Relaxed structures: P4/nmm PrOBr(001) on F-43m GaAs(110)

4 cells of PrOBr(001) on 3 of GaAs(110), with [110] along [001]; the film is strained by +3.3% and −2.6% in the plane and +0.0% along its normal. The learned potential PET-MAD placed the film on the substrate, for up to three pairs of terminations. DFT then relaxed up to 6 Å on each side of the interface, with the rest of the substrate held and the rest of the film rigid, and the same atoms of each slab alone.

The interface (36 As, 24 Br, 36 Ga, 24 O and 24 Pr atoms), relaxed in r2SCAN+rVV10:
144
Lattice="0 5.6497 0 -11.9848 0 0 0 0 60.48" pbc="T T F"
As -7.998 1.229 7.177
As -4.003 1.229 7.177
As -0.008 1.229 7.177
Ga -9.995 2.421 7.846
Ga -6 2.421 7.846
Ga -2.005 2.421 7.846
Ga -7.991 0.015 9.33
Ga -3.996 0.015 9.33
Ga -0.001 0.015 9.33
As -9.99 4.246 9.43
As -5.995 4.246 9.43
As -2 4.246 9.43
As -7.991 1.387 11.396
As -3.996 1.387 11.396
As -0.001 1.387 11.396
Ga -9.987 2.811 11.428
Ga -5.992 2.811 11.428
Ga -1.998 2.811 11.428
Ga -7.99 0 13.409
Ga -3.995 0 13.409
Ga 0 0 13.409
As -9.987 4.237 13.409
As -5.992 4.237 13.409
As -1.997 4.237 13.409
As -7.99 1.412 15.407
As -3.995 1.412 15.407
As 0 1.412 15.407
Ga -9.987 2.825 15.407
Ga -5.992 2.825 15.407
Ga -1.997 2.825 15.407
Ga -7.99 0 17.404
Ga -3.995 0 17.404
Ga 0 0 17.404
As -9.987 4.237 17.404
As -5.992 4.237 17.404
As -1.997 4.237 17.404
As -7.99 1.412 19.402
As -3.995 1.412 19.402
As 0 1.412 19.402
Ga -9.987 2.825 19.402
Ga -5.992 2.825 19.402
Ga -1.997 2.825 19.402
Ga -7.99 0 21.399
Ga -3.995 0 21.399
Ga 0 0 21.399
As -9.987 4.237 21.399
As -5.992 4.237 21.399
As -1.997 4.237 21.399
As -7.99 1.412 23.397
As -3.995 1.412 23.397
As 0 1.412 23.397
Ga -9.987 2.825 23.397
Ga -5.992 2.825 23.397
Ga -1.997 2.825 23.397
As -9.983 4.216 25.413
As -5.995 4.211 25.422
As -2 4.223 25.396
Ga -11.98 5.632 25.369
Ga -7.986 5.642 25.383
Ga -4.004 5.636 25.374
As -7.991 1.429 27.39
As -3.992 1.419 27.376
As 0 1.413 27.368
Ga -1.993 2.836 27.43
Ga -9.995 2.844 27.472
Ga -5.987 2.845 27.491
Ga -0.004 5.234 28.941
Ga -3.984 5.239 28.953
Ga -7.995 5.255 28.975
As -1.992 4.016 29.581
As -9.994 4.054 29.625
As -5.989 4.074 29.64
Br -11.359 1.922 32.853
Br -5.309 1.912 32.879
Br -8.302 4.796 32.896
Br -2.369 4.809 32.963
Pr -8.329 1.944 34.479
Pr -2.346 1.945 34.496
Pr -11.335 4.773 34.482
Pr -5.333 4.773 34.485
O -9.832 3.357 35.648
O -9.832 0.534 35.655
O -6.837 0.535 35.665
O -3.843 0.535 35.682
O -0.838 0.534 35.672
O -6.837 3.356 35.657
O -3.843 3.357 35.672
O -0.838 3.359 35.663
Pr -11.326 1.946 36.845
Pr -8.334 4.769 36.838
Pr -2.341 4.77 36.849
Pr -5.341 1.946 36.853
Br -8.334 1.944 38.344
Br -2.342 1.944 38.344
Br -11.33 4.769 38.344
Br -5.338 4.769 38.344
Br -11.329 1.943 40.356
Br -5.337 1.943 40.356
Br -8.333 4.767 40.356
Br -2.341 4.767 40.356
Pr -8.335 1.943 41.854
Pr -2.342 1.943 41.854
Pr -11.331 4.768 41.854
Pr -5.339 4.768 41.854
O -9.835 0.532 43.034
O -6.836 0.531 43.036
O -3.843 0.532 43.034
O -0.844 0.531 43.036
O -9.832 3.356 43.036
O -6.839 3.357 43.034
O -3.84 3.356 43.036
O -0.847 3.357 43.034
Pr -11.331 1.946 44.215
Pr -5.338 1.946 44.215
Pr -8.334 4.771 44.215
Pr -2.342 4.771 44.215
Br -8.334 1.944 45.713
Br -2.342 1.944 45.713
Br -11.33 4.769 45.713
Br -5.338 4.769 45.713
Br -11.329 1.943 47.725
Br -5.337 1.943 47.725
Br -8.333 4.767 47.725
Br -2.341 4.767 47.725
Pr -8.338 1.945 49.237
Pr -2.346 1.945 49.237
Pr -11.335 4.77 49.237
Pr -5.342 4.77 49.237
O -9.833 0.532 50.448
O -3.84 0.532 50.448
O -6.837 3.357 50.448
O -0.844 3.357 50.448
O -6.832 0.531 50.45
O -0.84 0.531 50.45
O -9.828 3.356 50.45
O -3.836 3.356 50.45
Pr -11.33 1.943 51.656
Pr -5.337 1.943 51.656
Pr -8.334 4.768 51.656
Pr -2.341 4.768 51.656
Br -8.335 1.942 53.263
Br -2.342 1.942 53.263
Br -11.331 4.767 53.263
Br -5.339 4.767 53.263

The strained slab of P4/nmm PrOBr(001) alone (24 Br, 24 O and 24 Pr atoms), relaxed in r2SCAN+rVV10:
72
Lattice="0 5.6497 0 -11.9848 0 0 0 0 33.6" pbc="T T F"
Br -11.33 1.934 6.643
Br -5.339 1.934 6.644
Br -8.334 4.759 6.643
Br -2.342 4.759 6.643
Pr -8.334 1.935 8.247
Pr -2.342 1.935 8.246
Pr -11.33 4.759 8.246
Pr -5.338 4.759 8.247
O -9.832 0.522 9.425
O -6.836 0.522 9.425
O -3.84 0.522 9.425
O -0.844 0.522 9.425
O -9.832 3.347 9.425
O -6.836 3.347 9.425
O -3.84 3.347 9.425
O -0.844 3.347 9.425
Pr -11.33 1.934 10.609
Pr -5.338 1.934 10.609
Pr -8.334 4.759 10.609
Pr -2.342 4.759 10.608
Br -8.334 1.934 12.111
Br -2.342 1.934 12.111
Br -11.33 4.759 12.111
Br -5.338 4.759 12.111
Br -11.33 1.932 14.123
Br -5.337 1.932 14.123
Br -8.334 4.757 14.123
Br -2.341 4.757 14.123
Pr -8.335 1.933 15.621
Pr -2.343 1.933 15.621
Pr -11.331 4.758 15.621
Pr -5.339 4.758 15.621
O -9.835 0.522 16.801
O -6.836 0.521 16.803
O -3.843 0.522 16.801
O -0.844 0.521 16.803
O -9.832 3.346 16.803
O -6.839 3.346 16.801
O -3.84 3.346 16.803
O -0.847 3.346 16.801
Pr -11.331 1.936 17.982
Pr -5.338 1.936 17.982
Pr -8.335 4.76 17.982
Pr -2.342 4.76 17.982
Br -8.334 1.934 19.48
Br -2.342 1.934 19.48
Br -11.33 4.759 19.48
Br -5.338 4.759 19.48
Br -11.33 1.932 21.492
Br -5.337 1.932 21.492
Br -8.334 4.757 21.492
Br -2.341 4.757 21.492
Pr -8.339 1.935 23.004
Pr -2.346 1.935 23.004
Pr -11.335 4.76 23.004
Pr -5.342 4.76 23.004
O -9.833 0.522 24.215
O -6.832 0.52 24.217
O -3.841 0.522 24.215
O -0.84 0.52 24.217
O -9.829 3.345 24.217
O -6.837 3.347 24.215
O -3.836 3.345 24.217
O -0.845 3.347 24.215
Pr -11.33 1.933 25.423
Pr -5.338 1.933 25.423
Pr -8.334 4.758 25.423
Pr -2.341 4.758 25.423
Br -8.335 1.932 27.03
Br -2.343 1.932 27.03
Br -11.331 4.756 27.03
Br -5.339 4.756 27.03
